Relaxed structures: I-42d SiO2(101) on P-3m1 SnS2(0001)

4 cells of SiO2(101) on 7 of SnS2(0001), with [1-1-1] along [5-4-10]; the film is strained by −0.8% and −4.4% in the plane and +0.9% along its normal. The learned potential PET-MAD placed the film on the substrate, for up to three pairs of terminations. DFT then relaxed up to 6 Å on each side of the interface, with the rest of the substrate held and the rest of the film rigid, and the same atoms of each slab alone.

The interface (80 O, 56 S, 40 Si and 28 Sn atoms), relaxed in r2SCAN+rVV10:
204
Lattice="-1.832 9.5192 0 -7.3279 -6.3461 0 0 0 56" pbc="T T F"
S -7.326 -2.113 6.801
S -3.662 -2.113 6.801
S -5.494 1.06 6.801
S -1.83 1.06 6.801
S -7.326 4.234 6.801
S -3.662 4.234 6.801
S -1.83 7.407 6.801
Sn -7.326 -6.343 8.265
Sn -5.494 -3.17 8.265
Sn -7.326 0.003 8.265
Sn -3.662 0.003 8.265
Sn -5.494 3.176 8.265
Sn -1.83 3.176 8.265
Sn -3.662 6.349 8.265
S -7.328 -4.228 9.728
S -5.496 -1.055 9.728
S -1.832 -1.055 9.728
S -7.328 2.118 9.728
S -3.664 2.118 9.728
S -5.496 5.292 9.728
S -1.832 5.292 9.728
S -7.328 -2.115 12.726
S -3.664 -2.115 12.726
S -5.496 1.058 12.726
S -1.832 1.058 12.726
S -7.328 4.231 12.726
S -3.664 4.231 12.726
S -1.832 7.404 12.726
Sn -5.496 -3.173 14.189
Sn -7.328 0 14.189
Sn -3.664 0 14.189
Sn 0 0 14.189
Sn -5.496 3.173 14.189
Sn -1.832 3.173 14.189
Sn -3.664 6.346 14.189
S -7.328 -4.231 15.653
S -5.496 -1.058 15.653
S -1.832 -1.058 15.653
S -7.328 2.115 15.653
S -3.664 2.115 15.653
S -5.496 5.289 15.653
S -1.832 5.289 15.653
S -7.328 -2.115 18.654
S -3.664 -2.115 18.654
S -5.496 1.058 18.654
S -1.832 1.058 18.654
S -7.328 4.231 18.654
S -3.664 4.231 18.654
S -1.832 7.404 18.654
Sn -5.496 -3.173 20.117
Sn -7.328 0 20.117
Sn -3.664 0 20.117
Sn 0 0 20.117
Sn -5.496 3.173 20.117
Sn -1.832 3.173 20.117
Sn -3.664 6.346 20.117
S -7.328 -4.231 21.581
S -5.496 -1.058 21.581
S -1.832 -1.058 21.581
S -7.328 2.115 21.581
S -3.664 2.115 21.581
S -5.496 5.289 21.581
S -1.832 5.289 21.581
S -3.839 4.328 24.292
S -6.986 -2.167 24.491
S -3.581 -2.067 24.71
S -5.627 0.926 24.741
S -7.397 4.189 24.715
S -2.001 1.073 24.864
S -1.611 7.153 25.045
Sn -1.781 3.437 25.226
Sn -5.485 3.085 25.908
Sn -5.42 -3.275 26.125
Sn -3.636 6.228 26.061
Sn -3.894 -0.056 26.195
Sn -9.102 3.172 26.575
Sn -7.494 0.053 27.037
S -1.966 4.652 27.337
S -3.406 2.124 27.478
S -5.363 5.184 27.471
S -5.489 -1.252 27.697
S -6.844 2.291 27.818
S -2.212 -1.279 27.94
S -7.097 -4.098 28.081
O -4.076 2.603 28.891
O -8.037 -0.019 29.016
Si -2.658 -1.487 30.037
Si -6.512 -4.525 30.086
Si -3.552 3.249 30.312
O -1.96 3.428 30.349
Si -7.344 0.278 30.407
O -5.722 0.269 30.381
O -6.799 4.625 30.377
O -3.68 -2.618 30.57
O -3.181 -0.083 30.643
O -4.206 4.679 30.621
O -3.009 7.723 30.587
O -0.123 0.634 30.675
O -6.787 -3.173 30.936
O -7.737 1.725 31.023
Si -5.572 5.375 31.116
Si -4.473 0.639 31.311
Si -1.88 8.649 31.278
O -4.118 2.215 31.409
Si -0.816 3.926 31.381
O -7.878 -0.842 31.463
O -5.742 5.282 32.732
O -4.814 0.234 32.835
O -2.209 8.534 32.843
O -1.266 3.485 32.864
Si -4.428 0.68 34.338
Si -0.775 3.86 34.349
Si -5.356 5.459 34.301
Si -1.689 8.638 34.349
O -6.495 -2.555 34.433
O -2.826 0.618 34.441
O -7.411 2.194 34.435
O -3.75 5.375 34.434
O -3.947 -2.606 34.865
O -0.283 0.567 34.865
O -4.864 2.154 34.865
O -1.2 5.327 34.865
O -5.167 -0.376 35.301
O -1.503 2.797 35.301
O -6.083 4.384 35.301
O -2.419 7.557 35.301
Si -5.332 -1.974 35.39
Si -1.668 1.198 35.39
Si -6.248 2.785 35.39
Si -2.584 5.958 35.39
O -5.67 -2.378 36.913
O -2.006 0.795 36.913
O -6.586 2.382 36.913
O -2.922 5.555 36.913
Si -5.221 -2.103 38.435
Si -1.557 1.07 38.435
Si -6.137 2.657 38.435
Si -2.473 5.83 38.435
O -7.279 -5.339 38.524
O -3.615 -2.166 38.524
O -8.195 -0.58 38.524
O -4.531 2.593 38.524
O -5.648 -0.642 38.962
O -1.984 2.531 38.962
O -6.564 4.118 38.962
O -2.9 7.291 38.962
O -5.952 -3.172 39.397
O -2.288 0.002 39.397
O -6.868 1.588 39.397
O -3.204 4.761 39.397
Si -6.117 -4.77 39.486
Si -2.453 -1.597 39.486
Si -7.033 -0.011 39.486
Si -3.369 3.162 39.486
O -6.455 -5.174 41.009
O -2.791 -2.001 41.009
O -7.371 -0.414 41.009
O -3.707 2.759 41.009
Si -6.006 -4.898 42.532
Si -2.342 -1.725 42.532
Si -6.922 -0.139 42.532
Si -3.258 3.034 42.532
O -5.316 -0.202 42.62
O -1.652 2.971 42.62
O -6.232 4.557 42.62
O -2.568 7.73 42.62
O -6.433 -3.438 43.058
O -2.769 -0.265 43.058
O -7.349 1.322 43.058
O -3.685 4.495 43.058
O -7.652 -1.208 43.493
O -3.988 1.965 43.493
O -8.568 3.552 43.493
O -4.904 6.725 43.493
Si -7.818 -2.806 43.582
Si -4.154 0.367 43.582
Si -8.734 1.953 43.582
Si -5.07 5.126 43.582
O -4.468 -0.037 45.13
O -0.804 3.136 45.13
O -5.417 4.751 45.11
O -1.753 7.924 45.11
Si -7.822 -2.745 46.64
Si -4.158 0.428 46.64
Si -8.575 1.782 46.631
Si -4.911 4.955 46.631
O -6.99 1.841 46.705
O -3.326 5.014 46.705
O -6.208 -3.018 46.87
O -2.544 0.155 46.87
O -7.198 -6.162 47.053
O -3.534 -2.989 47.053
O -8.148 -1.285 47.093
O -4.484 1.888 47.093
Si -4.889 -2.25 47.177
Si -1.225 0.923 47.177
O -4.885 -0.732 47.564
O -1.221 2.441 47.564
O -5.765 4.03 47.603
O -2.101 7.204 47.603
Si -5.907 2.404 47.86
Si -2.243 5.577 47.86
O -6.15 1.868 49.276
O -2.486 5.041 49.276

The strained slab of I-42d SiO2(101) alone (80 O and 40 Si atoms), relaxed in r2SCAN+rVV10:
120
Lattice="-1.832 9.5192 0 -7.3279 -6.3461 0 0 0 34.56" pbc="T T F"
O -7.932 -0.23 7.115
O -4.275 2.966 7.113
Si -7.371 0.216 8.456
Si -3.709 3.397 8.456
O -5.742 0.258 8.724
O -2.08 3.432 8.723
O -6.76 4.775 8.805
O -3.098 7.946 8.806
Si -6.446 -4.459 9.038
Si -2.783 -1.284 9.04
O -7.761 1.75 9.079
O -4.094 4.929 9.088
O -6.886 -2.987 9.19
O -3.221 0.189 9.191
O -7.425 -5.641 9.316
O -3.764 -2.464 9.32
Si -5.479 5.422 9.609
Si -1.814 8.592 9.606
Si -4.667 0.927 9.669
O -4.332 2.48 9.749
Si -1.003 4.099 9.669
O -7.993 -0.695 9.754
O -4.91 0.378 11.185
O -1.247 3.549 11.185
O -5.843 5.224 11.167
O -2.175 8.397 11.165
Si -4.471 0.694 12.691
Si -0.807 3.867 12.691
Si -5.383 5.456 12.704
Si -1.719 8.629 12.704
O -6.525 -2.568 12.796
O -2.861 0.605 12.796
O -7.444 2.215 12.782
O -3.78 5.389 12.782
O -3.982 -2.604 13.223
O -0.318 0.569 13.223
O -4.898 2.156 13.223
O -1.234 5.329 13.223
Si -5.367 -1.973 13.748
O -5.201 -0.374 13.658
Si -1.703 1.201 13.748
Si -6.283 2.787 13.748
O -1.537 2.799 13.658
O -6.117 4.386 13.658
Si -2.619 5.96 13.748
O -2.453 7.559 13.658
O -5.704 -2.376 15.271
O -2.04 0.797 15.271
O -6.62 2.384 15.271
O -2.956 5.557 15.271
Si -5.255 -2.101 16.793
Si -1.591 1.072 16.793
Si -6.171 2.659 16.793
Si -2.507 5.832 16.793
O -7.313 -5.337 16.881
O -3.649 -2.164 16.881
O -8.229 -0.578 16.881
O -4.565 2.595 16.881
O -5.683 -0.64 17.319
O -2.019 2.533 17.319
O -6.599 4.12 17.319
O -2.935 7.293 17.319
Si -6.152 -4.768 17.844
O -5.986 -3.17 17.755
Si -2.488 -1.595 17.844
Si -7.067 -0.009 17.844
O -2.322 0.004 17.755
O -6.902 1.59 17.755
Si -3.404 3.164 17.844
O -3.238 4.763 17.755
O -6.489 -5.172 19.367
O -2.825 -1.998 19.367
O -7.405 -0.412 19.367
O -3.741 2.761 19.367
Si -6.04 -4.896 20.889
Si -2.376 -1.723 20.889
Si -6.956 -0.137 20.889
Si -3.292 3.036 20.889
O -5.35 -0.2 20.978
O -1.686 2.973 20.978
O -6.266 4.559 20.978
O -2.602 7.732 20.978
O -6.468 -3.436 21.416
O -2.804 -0.263 21.416
O -7.383 1.324 21.416
O -3.719 4.497 21.416
Si -7.852 -2.804 21.94
O -7.687 -1.206 21.851
Si -4.188 0.369 21.94
Si -8.768 1.955 21.94
O -4.023 1.967 21.851
O -8.603 3.554 21.851
Si -5.104 5.128 21.94
O -4.939 6.727 21.851
O -4.503 -0.035 23.487
O -0.839 3.138 23.487
O -5.452 4.753 23.467
O -1.788 7.926 23.467
Si -7.856 -2.743 24.998
Si -4.192 0.43 24.998
Si -8.609 1.784 24.989
Si -4.945 4.957 24.989
O -7.024 1.843 25.063
O -3.36 5.016 25.063
O -6.243 -3.016 25.228
O -2.579 0.157 25.228
O -7.233 -6.16 25.411
O -3.569 -2.987 25.411
Si -4.923 -2.248 25.535
O -8.182 -1.283 25.451
Si -1.259 0.925 25.535
O -4.518 1.89 25.451
O -4.919 -0.73 25.921
O -1.255 2.443 25.921
O -5.8 4.032 25.961
O -2.136 7.206 25.961
Si -5.942 2.406 26.218
Si -2.278 5.579 26.218
O -6.185 1.87 27.633
O -2.521 5.043 27.633

The interface (80 O, 56 S, 40 Si and 28 Sn atoms), relaxed in r2SCAN+rVV10:
204
Lattice="-1.832 9.5192 0 -7.3279 -6.3461 0 0 0 57.6" pbc="T T F"
S -7.326 -2.113 6.943
S -3.662 -2.113 6.943
S -5.494 1.06 6.943
S -1.83 1.06 6.943
S -7.326 4.234 6.943
S -3.662 4.234 6.943
S -1.83 7.407 6.943
Sn -7.326 -6.343 8.407
Sn -5.494 -3.17 8.407
Sn -7.326 0.003 8.407
Sn -3.662 0.003 8.407
Sn -5.494 3.176 8.407
Sn -1.83 3.176 8.407
Sn -3.662 6.349 8.407
S -7.328 -4.228 9.87
S -5.496 -1.055 9.87
S -1.832 -1.055 9.87
S -7.328 2.118 9.87
S -3.664 2.118 9.87
S -5.496 5.292 9.87
S -1.832 5.292 9.87
S -7.328 -2.115 12.867
S -3.664 -2.115 12.867
S -5.496 1.058 12.867
S -1.832 1.058 12.867
S -7.328 4.231 12.867
S -3.664 4.231 12.867
S -1.832 7.404 12.867
Sn -5.496 -3.173 14.331
Sn -7.328 0 14.331
Sn -3.664 0 14.331
Sn 0 0 14.331
Sn -5.496 3.173 14.331
Sn -1.832 3.173 14.331
Sn -3.664 6.346 14.331
S -7.328 -4.231 15.795
S -5.496 -1.058 15.795
S -1.832 -1.058 15.795
S -7.328 2.115 15.795
S -3.664 2.115 15.795
S -5.496 5.289 15.795
S -1.832 5.289 15.795
S -7.328 -2.115 18.796
S -3.664 -2.115 18.796
S -5.496 1.058 18.796
S -1.832 1.058 18.796
S -7.328 4.231 18.796
S -3.664 4.231 18.796
S -1.832 7.404 18.796
Sn -5.496 -3.173 20.259
Sn -7.328 0 20.259
Sn -3.664 0 20.259
Sn 0 0 20.259
Sn -5.496 3.173 20.259
Sn -1.832 3.173 20.259
Sn -3.664 6.346 20.259
S -7.328 -4.231 21.723
S -5.496 -1.058 21.723
S -1.832 -1.058 21.723
S -7.328 2.115 21.723
S -3.664 2.115 21.723
S -5.496 5.289 21.723
S -1.832 5.289 21.723
S -5.268 0.77 24.511
S -7.496 4.355 24.468
S -3.567 -2.174 24.776
S -7.403 -2.144 24.936
S -3.556 4.19 24.911
S -1.723 7.45 25.147
Sn -5.646 3.064 25.204
S -1.594 0.934 25.346
Sn -5.499 -3.238 26.085
Sn -7.09 -0.066 26.239
Sn -3.537 -0.139 26.344
Sn -3.619 6.38 26.275
Sn -1.816 3.057 27.008
Sn -9.064 3.016 27.204
S -6.626 2.226 27.287
S -5.344 -1.169 27.693
S -5.083 5.045 27.756
S -6.705 -4.214 28.011
S -2.007 -1.279 27.974
S -1.387 5.628 28.188
S -3.617 1.617 28.617
O -8.762 2.603 29.176
O -5.242 5.871 29.165
O -6.231 2.894 30.115
Si -4.655 2.523 30.22
Si -1.327 5.955 30.311
Si -7.761 2.407 30.376
O -3.948 3.966 30.531
Si -4.297 5.537 30.493
O -2.892 6.331 30.549
O -7.655 0.803 30.699
O -0.915 4.705 31.282
O -4.448 1.533 31.496
O -8.368 3.167 31.662
O -5.187 6.104 31.696
Si -1.009 4.766 32.916
Si -6.908 -5.85 33.127
Si -3.268 -2.667 33.124
O -0.975 1.296 33.147
Si -4.803 1.715 33.062
O -4.419 -1.563 33.172
O -5.432 3.2 33.192
O -1.545 6.237 33.263
O -3.719 7.626 33.395
O -2.034 3.659 33.489
O -5.833 0.592 33.615
O -5.749 -4.855 33.654
O -6.939 -1.797 33.689
O -3.475 1.543 33.961
Si -5.612 -0.953 34.055
Si -1.989 2.146 34.065
O -8.814 2.398 34.137
Si -2.304 7.356 34.115
Si -6.096 4.302 34.162
O -5.26 5.683 34.239
O -5.253 -1.104 35.624
O -1.589 2.069 35.624
O -6.169 3.655 35.624
O -2.505 6.828 35.624
Si -4.804 -0.829 37.146
Si -1.141 2.344 37.146
Si -5.72 3.93 37.146
Si -2.057 7.104 37.146
O -6.862 -4.066 37.234
O -3.198 -0.893 37.234
O -7.778 0.694 37.234
O -4.114 3.867 37.234
O -5.232 0.632 37.672
O -1.568 3.805 37.672
O -6.148 5.391 37.672
O -2.484 8.564 37.672
O -5.535 -1.898 38.107
O -1.871 1.275 38.107
O -6.451 2.862 38.107
O -2.787 6.035 38.107
Si -5.7 -3.497 38.197
Si -2.037 -0.324 38.197
Si -6.617 1.263 38.197
Si -2.953 4.436 38.197
O -6.038 -3.9 39.72
O -2.374 -0.727 39.72
O -6.954 0.86 39.72
O -3.29 4.033 39.72
Si -5.589 -3.625 41.242
Si -1.925 -0.452 41.242
Si -6.505 1.135 41.242
Si -2.841 4.308 41.242
O -4.899 1.071 41.331
O -1.235 4.244 41.331
O -5.815 5.831 41.331
O -2.151 9.004 41.331
O -6.016 -2.164 41.769
O -2.352 1.009 41.769
O -6.932 2.595 41.769
O -3.268 5.769 41.769
O -6.32 -4.694 42.204
O -2.656 -1.521 42.204
O -7.236 0.066 42.204
O -3.572 3.239 42.204
Si -7.401 -1.533 42.293
Si -3.737 1.64 42.293
Si -8.317 3.227 42.293
Si -4.653 6.4 42.293
O -7.739 -1.936 43.816
O -4.075 1.237 43.816
O -8.655 2.824 43.816
O -4.991 5.997 43.816
Si -8.003 -1.867 45.403
Si -4.339 1.306 45.403
Si -8.824 2.861 45.411
Si -5.16 6.034 45.411
O -4.855 2.766 45.782
O -6.277 4.93 45.812
O -1.191 5.939 45.782
O -2.614 8.103 45.812
O -5.382 0.134 45.872
O -1.718 3.307 45.872
O -3.883 -2.046 45.973
O -0.219 1.127 45.973
O -6.612 -2.209 46.221
O -2.948 0.964 46.221
O -7.444 2.629 46.236
O -3.78 5.802 46.236
Si -5.256 -1.36 46.492
Si -1.592 1.813 46.492
Si -6.088 3.493 46.545
Si -2.424 6.666 46.545
O -5.765 3.707 48.08
O -2.101 6.88 48.08
O -5.084 -1.485 48.158
O -1.42 1.688 48.158
Si -7.353 -5.239 48.657
Si -3.689 -2.066 48.657
O -6.07 -4.319 48.751
O -2.406 -1.146 48.751
O -8.947 2.885 49.203
O -5.283 6.058 49.203
Si -6.29 4.665 49.37
Si -2.626 7.838 49.37
O -6.355 4.16 50.794
O -2.691 7.334 50.794

The strained slab of I-42d SiO2(101) alone (80 O and 40 Si atoms), relaxed in r2SCAN+rVV10:
120
Lattice="-1.832 9.5192 0 -7.3279 -6.3461 0 0 0 35.84" pbc="T T F"
O -5.594 5.691 7.098
O -1.926 8.877 7.091
Si -8.426 2.534 8.351
O -6.737 2.557 8.392
Si -4.763 5.703 8.352
O -3.074 5.73 8.394
O -8.558 1.176 9.382
Si -5.635 2.971 9.401
O -4.893 4.347 9.385
Si -1.97 6.145 9.401
O -6.905 -5.867 9.591
O -3.24 -2.695 9.589
O -8.252 -1.328 9.909
O -4.589 1.844 9.909
O -6.612 3.332 11.111
Si -8.334 3.53 11.1
O -2.947 6.507 11.111
Si -4.67 6.702 11.099
O -5.781 -1.307 11.18
O -2.118 1.866 11.18
Si -7.394 -1.262 11.284
Si -3.731 1.91 11.284
O -6.859 -4.648 11.92
O -3.195 -1.476 11.918
O -7.766 0.134 12.029
O -4.102 3.307 12.029
O -5.362 5.557 12.025
O -1.7 8.731 12.025
O -8.015 -2.407 12.227
Si -4.641 -0.81 12.231
O -4.35 0.766 12.228
Si -0.977 2.364 12.231
Si -5.534 3.985 12.25
Si -1.869 7.159 12.251
O -5.218 -1.15 13.701
O -1.554 2.023 13.701
O -6.134 3.609 13.701
O -2.47 6.782 13.701
Si -4.769 -0.875 15.224
Si -1.105 2.298 15.224
Si -5.685 3.885 15.224
Si -2.021 7.058 15.224
O -6.827 -4.112 15.312
O -3.163 -0.939 15.312
O -7.743 0.648 15.312
O -4.079 3.821 15.312
O -5.196 0.586 15.75
O -1.532 3.759 15.75
O -6.112 5.345 15.75
O -2.448 8.518 15.75
O -5.5 -1.944 16.185
O -1.836 1.229 16.185
O -6.416 2.816 16.185
O -2.752 5.989 16.185
Si -5.665 -3.543 16.275
Si -2.001 -0.369 16.275
Si -6.581 1.217 16.275
Si -2.917 4.39 16.275
O -6.003 -3.946 17.798
O -2.339 -0.773 17.798
O -6.919 0.814 17.798
O -3.255 3.987 17.798
Si -5.554 -3.671 19.32
Si -1.89 -0.498 19.32
Si -6.47 1.089 19.32
Si -2.806 4.262 19.32
O -4.864 1.025 19.409
O -1.2 4.198 19.409
O -5.78 5.785 19.409
O -2.116 8.958 19.409
O -5.981 -2.21 19.846
O -2.317 0.963 19.846
O -6.897 2.549 19.846
O -3.233 5.723 19.846
O -6.285 -4.74 20.282
O -2.62 -1.567 20.282
O -7.2 0.02 20.282
O -3.536 3.193 20.282
Si -7.366 -1.579 20.371
Si -3.702 1.594 20.371
Si -8.282 3.181 20.371
Si -4.618 6.354 20.371
O -7.704 -1.982 21.894
O -4.04 1.191 21.894
O -8.62 2.778 21.894
O -4.956 5.951 21.894
Si -7.968 -1.913 23.481
Si -4.304 1.26 23.481
Si -8.789 2.815 23.489
Si -5.125 5.988 23.489
O -5.347 0.088 23.95
O -4.82 2.72 23.86
O -1.683 3.261 23.95
O -6.242 4.884 23.89
O -1.156 5.893 23.86
O -2.578 8.057 23.89
O -7.512 -5.265 24.051
O -3.848 -2.092 24.051
O -6.576 -2.255 24.299
O -2.912 0.918 24.299
O -7.409 2.583 24.314
O -3.745 5.756 24.314
Si -5.22 -1.406 24.57
Si -1.556 1.767 24.57
Si -6.052 3.447 24.623
Si -2.388 6.62 24.623
O -5.049 -1.531 26.236
O -1.385 1.642 26.236
O -5.729 3.661 26.157
O -2.066 6.834 26.157
Si -7.317 -5.285 26.735
Si -3.653 -2.112 26.735
O -6.035 -4.365 26.828
O -2.371 -1.192 26.828
O -8.911 2.839 27.281
O -5.247 6.012 27.281
Si -6.255 4.619 27.448
Si -2.591 7.792 27.448
O -6.32 4.115 28.872
O -2.656 7.288 28.872
